Relaxed point defects in Tl4AlCl4Br3 (P63)

Each is one defect in a periodic cell, named by the atoms that it adds and removes. Nearby atoms may have rearranged, and its site needn't be the most stable one. Unless it was free, the lattice is the bulk crystal's, which may come from another functional.

S in place of one Cl atom (Al4Br12Cl15STl16, charge -1), relaxed in r2SCAN+rVV10:
48
Lattice="5.8153 -10.0724 0 -5.8153 -10.0724 0 0 0 -12.9576" pbc="T T T"
Tl 5.81 -10.078 -12.855
Cl 0.005 -6.717 -12.947
Cl -1.473 -14.742 -12.564
Cl 1.866 -14.048 -12.565
Cl -0.401 -11.5 -12.572
Al -0.005 -13.428 -11.588
Br 0.712 -17.452 -11.255
Br -3.845 -12.034 -11.251
Br 3.134 -10.814 -11.249
Tl -2.237 -9.03 -11.227
Tl 3.122 -7.494 -11.228
Tl -0.886 -3.628 -11.234
Tl -5.809 -10.064 -9.575
S -0.008 -13.423 -9.42
Cl 0.455 -8.66 -9.421
Cl -1.909 -6.127 -9.402
Cl 1.467 -5.345 -9.405
Al 0.006 -6.714 -8.613
Tl 0.692 -16.181 -8.229
Tl -2.733 -12.651 -8.224
Tl 2.04 -11.452 -8.233
Br -3.051 -9.356 -8.006
Br 3.826 -8.03 -8.002
Br -0.765 -2.741 -8.002
Cl 0.007 -6.72 -6.468
Tl -0.003 -0.004 -6.403
Cl -1.528 -14.736 -5.975
Cl 1.899 -14.1 -5.974
Cl -0.363 -11.444 -5.965
Al 0.001 -13.428 -5.22
Tl -2.322 -8.949 -4.806
Tl 3.095 -7.606 -4.809
Tl -0.775 -3.595 -4.816
Br 0.624 -17.458 -4.701
Br -3.808 -11.96 -4.7
Br 3.185 -10.88 -4.693
Cl -0.001 -13.436 -3.069
Tl -5.809 -10.067 -3.085
Cl 0.404 -8.679 -2.933
Cl -1.895 -6.077 -2.926
Cl 1.507 -5.383 -2.921
Al 0.006 -6.715 -2.135
Tl 0.787 -16.486 -1.488
Tl -3.039 -12.58 -1.482
Tl 2.256 -11.226 -1.49
Br -3.074 -9.274 -1.479
Br 3.766 -8.093 -1.475
Br -0.684 -2.768 -1.48

S in place of one Cl atom (Al4Br12Cl15STl16, charge +1), relaxed in r2SCAN+rVV10:
48
Lattice="5.8153 -10.0724 0 -5.8153 -10.0724 0 0 0 -12.9576" pbc="T T T"
Cl 0.001 -6.717 -12.854
Tl -0.004 -0.016 -12.863
Cl -1.488 -14.76 -12.585
Cl 1.88 -14.048 -12.578
Cl -0.413 -11.482 -12.609
Al -0.014 -13.423 -11.654
Br 0.741 -17.373 -11.317
Br -3.792 -12.108 -11.306
Br 3.048 -10.823 -11.314
Tl -2.212 -9.019 -11.33
Tl 3.101 -7.481 -11.338
Tl -0.886 -3.663 -11.338
Tl -5.809 -10.063 -9.828
S -0.021 -13.406 -9.488
Cl 0.39 -8.697 -9.259
Cl -1.906 -6.08 -9.282
Cl 1.505 -5.389 -9.293
Al 0 -6.716 -8.513
Tl 0.69 -16.078 -8.31
Tl -2.672 -12.706 -8.294
Tl 1.97 -11.493 -8.305
Br -3.509 -9.339 -7.83
Br 4.038 -8.437 -7.838
Br -0.523 -2.352 -7.837
Cl 0.003 -6.706 -6.362
Tl 0 0.002 -6.425
Cl -1.538 -14.726 -5.924
Cl 1.903 -14.121 -5.922
Cl -0.336 -11.433 -5.902
Al 0.007 -13.429 -5.172
Br 0.538 -17.811 -4.914
Br -4.06 -11.702 -4.915
Br 3.53 -10.775 -4.917
Tl -2.16 -8.905 -4.668
Tl 2.979 -7.491 -4.672
Tl -0.815 -3.748 -4.675
Cl 0.002 -13.441 -3.026
Tl -5.812 -10.072 -2.917
Cl 0.452 -8.671 -2.852
Cl -1.91 -6.122 -2.848
Cl 1.478 -5.349 -2.842
Al 0.006 -6.716 -2.044
Br -3.018 -9.271 -1.464
Br 3.746 -8.043 -1.462
Br -0.709 -2.821 -1.465
Tl 0.763 -16.434 -1.428
Tl -2.975 -12.58 -1.422
Tl 2.227 -11.287 -1.429

S in place of one Cl atom (Al4Br12Cl15STl16, charge +3), relaxed in r2SCAN+rVV10:
48
Lattice="5.8153 -10.0724 0 -5.8153 -10.0724 0 0 0 -12.9576" pbc="T T T"
Cl -1.594 -14.757 -12.948
Tl -5.753 -10.103 -12.903
Cl 0.019 -6.609 -12.839
Al -1.171 -13.011 -11.776
Tl -2.113 -8.759 -11.479
Cl 1.684 -14.042 -11.375
Br 0.661 -17.448 -11.317
Br 3.068 -10.719 -11.346
Tl 3.054 -7.465 -11.346
Tl -0.757 -3.634 -11.237
Br -3.274 -12.231 -11.063
S 0.209 -13.475 -10.063
Tl -5.739 -10.148 -9.889
Cl -1.883 -6.045 -9.321
Cl 0.377 -8.683 -9.23
Cl 1.523 -5.373 -9.23
Al -0.003 -6.701 -8.481
Tl 2.107 -11.281 -8.274
Tl 0.839 -16.36 -8.231
Br 4.101 -8.484 -7.991
Tl -2.975 -12.759 -7.779
Br -3.52 -9.396 -7.835
Br -0.506 -2.379 -7.829
Tl 5.794 -10.07 -6.429
Cl -0.04 -6.664 -6.334
Cl 1.962 -14.118 -6.111
Cl -0.383 -11.527 -6.112
Cl -1.426 -14.867 -6.03
Al 0.071 -13.479 -5.305
Br 3.462 -10.765 -5.043
Br 0.531 -17.872 -4.92
Br -4.072 -11.742 -4.936
Tl -2.084 -8.903 -4.676
Tl 2.92 -7.489 -4.706
Tl -0.906 -3.786 -4.65
Cl 0.052 -13.428 -3.167
Tl 5.71 -10.163 -2.967
Cl -1.906 -6.144 -2.859
Cl 1.496 -5.362 -2.896
Cl 0.479 -8.669 -2.751
Al 0.016 -6.683 -2.033
Tl -3.084 -12.565 -1.9
Br -3.141 -9.243 -1.559
Tl 2.334 -11.171 -1.492
Br 3.876 -8.052 -1.472
Tl 0.834 -16.423 -1.443
Br -0.715 -2.907 -1.366
Cl -0.444 -11.411 -0.049

S in place of one Cl atom (Al4Br12Cl15STl16, atomic moments summing to 0.8 μB), relaxed in r2SCAN+rVV10:
48
Lattice="5.8153 -10.0724 0 -5.8153 -10.0724 0 0 0 -12.9576" pbc="T T T"
Cl 0.005 -6.707 -12.955
Tl -5.808 -10.082 -12.751
Cl -0.428 -11.5 -12.571
Cl -1.462 -14.758 -12.539
Cl 1.867 -14.025 -12.527
Al -0.016 -13.416 -11.565
Br 0.725 -17.404 -11.236
Br -3.811 -12.073 -11.218
Br 3.094 -10.818 -11.233
Tl -2.243 -9.007 -11.217
Tl 3.098 -7.511 -11.225
Tl -0.858 -3.637 -11.221
Tl -5.805 -10.056 -9.607
Cl 0.457 -8.663 -9.462
S -0.026 -13.395 -9.393
Cl -1.912 -6.132 -9.433
Cl 1.462 -5.344 -9.433
Al 0.004 -6.719 -8.649
Tl 0.703 -16.143 -8.238
Tl -2.739 -12.672 -8.205
Tl 2.012 -11.432 -8.235
Br -2.998 -9.381 -8.056
Br 3.822 -7.968 -8.063
Br -0.813 -2.767 -8.061
Tl 5.809 -10.066 -6.533
Cl 0.006 -6.73 -6.498
Cl -1.532 -14.722 -5.882
Cl 1.899 -14.126 -5.88
Cl -0.324 -11.438 -5.844
Al 0.011 -13.434 -5.123
Tl -2.251 -8.896 -4.914
Tl 3.016 -7.571 -4.925
Tl -0.761 -3.686 -4.936
Br 0.555 -17.628 -4.65
Br -3.914 -11.817 -4.669
Br 3.366 -10.858 -4.655
Tl 0.007 -0.01 -3.102
Cl 0.003 -13.453 -2.973
Cl 0.392 -8.687 -2.915
Cl -1.897 -6.064 -2.921
Cl 1.519 -5.39 -2.925
Al 0.006 -6.712 -2.141
Br -3.259 -9.321 -1.582
Br 3.895 -8.252 -1.579
Br -0.626 -2.592 -1.575
Tl 0.814 -16.433 -1.413
Tl -3.01 -12.639 -1.41
Tl 2.196 -11.236 -1.42

S in place of one Cl atom (Al4Br12Cl15STl16, charge +2, atomic moments summing to 0.8 μB), relaxed in r2SCAN+rVV10:
48
Lattice="5.8153 -10.0724 0 -5.8153 -10.0724 0 0 0 -12.9576" pbc="T T T"
Cl -1.558 -14.778 -12.899
Tl -5.755 -10.132 -12.876
Cl -0.005 -6.612 -12.87
Al -1.132 -13.018 -11.75
Cl 1.705 -14.051 -11.383
Tl -2.151 -8.761 -11.435
Br 0.658 -17.468 -11.317
Br 3.11 -10.74 -11.319
Tl 3.064 -7.497 -11.31
Tl -0.779 -3.608 -11.184
Br -3.249 -12.228 -11.058
S 0.258 -13.469 -10.039
Tl -5.719 -10.113 -9.776
Cl -1.874 -6.051 -9.355
Cl 0.385 -8.679 -9.275
Cl 1.529 -5.379 -9.255
Al 0.004 -6.705 -8.506
Tl 0.85 -16.434 -8.173
Tl 2.184 -11.228 -8.191
Br 3.99 -8.333 -8.053
Br -3.328 -9.324 -7.902
Br -0.598 -2.551 -7.911
Tl -3.062 -12.69 -7.729
Tl 5.776 -10.04 -6.388
Cl -0.039 -6.673 -6.362
Cl -0.393 -11.529 -6.152
Cl -1.445 -14.855 -6.103
Cl 1.943 -14.119 -6.132
Al 0.045 -13.483 -5.343
Br 3.246 -10.808 -4.894
Br 0.594 -17.653 -4.793
Br -3.927 -11.909 -4.82
Tl -2.175 -8.92 -4.732
Tl 2.997 -7.525 -4.732
Tl -0.905 -3.699 -4.724
Cl 0.01 -13.444 -3.203
Tl 5.75 -10.143 -3.046
Cl -1.904 -6.11 -2.892
Cl 1.503 -5.374 -2.898
Cl 0.438 -8.669 -2.792
Al 0.003 -6.685 -2.066
Tl -3.122 -12.597 -1.839
Tl 0.835 -16.467 -1.536
Tl 2.335 -11.161 -1.538
Br -3.136 -9.245 -1.548
Br 3.892 -8.127 -1.465
Br -0.719 -2.874 -1.395
Cl -0.443 -11.41 -0.026
